Computed properties of LiBSeTe (Pmm2)

LiBSeTe was built from LiBSTe (Pmm2; itself a randomly generated crystal) by replacing S by Se.

How was it computed?
The geometry is from PBEsol (VASP, 520 eV cutoff) under symmetry constraints. Single-point runs followed with LAK (VASP).

Computing times, on virtual CPUs of a shared server
Method | k-points | One run
PBEsol (VASP) | 12×9×7 | 48 s on 1 CPU
LAK (VASP) | 12×9×7 | 3.7 min on 1 CPU
One run is the wall time to compute the 4-atom cell from scratch, at fixed geometry with those k-points, plus any analysis of its bands, orbitals and charges, which differs between methods.

The cell's proportions changed by 26% as it relaxed. The density of states is a broadened average over interpolated bands, and can be 20% or more from the value at the Fermi level itself. The Fermi velocity is from interpolated bands, which at times puts it 10 to 20% too low.

Where are the atoms?
{"space_group": "Pmm2 (No. 25)", "abc_angstrom": [3.529, 3.681, 6.195], "angles": [90, 90, 90], "sites": [["Li", "1a", 0, 0, 0.3216], ["B", "1d", 0.5, 0.5, 0.865], ["Se", "1b", 0, 0.5, 0.0591], ["Te", "1c", 0.5, 0, 0.647]]}

What does the calculation predict?
Property | Method and value
Formation energy (eV/atom) | PBEsol gives −0.219
Volume per atom (Å³) | PBEsol gives 20.12
Density of states at E_F (states/eV per atom) | PBEsol gives 0.16, LAK gives 0.09
Mean Fermi velocity (10⁵ m/s) | PBEsol gives 3.7

It has no band gap in PBEsol. The machine-learned potential SevenNet-l3i5 has no result, as it relaxes the parent to another structure.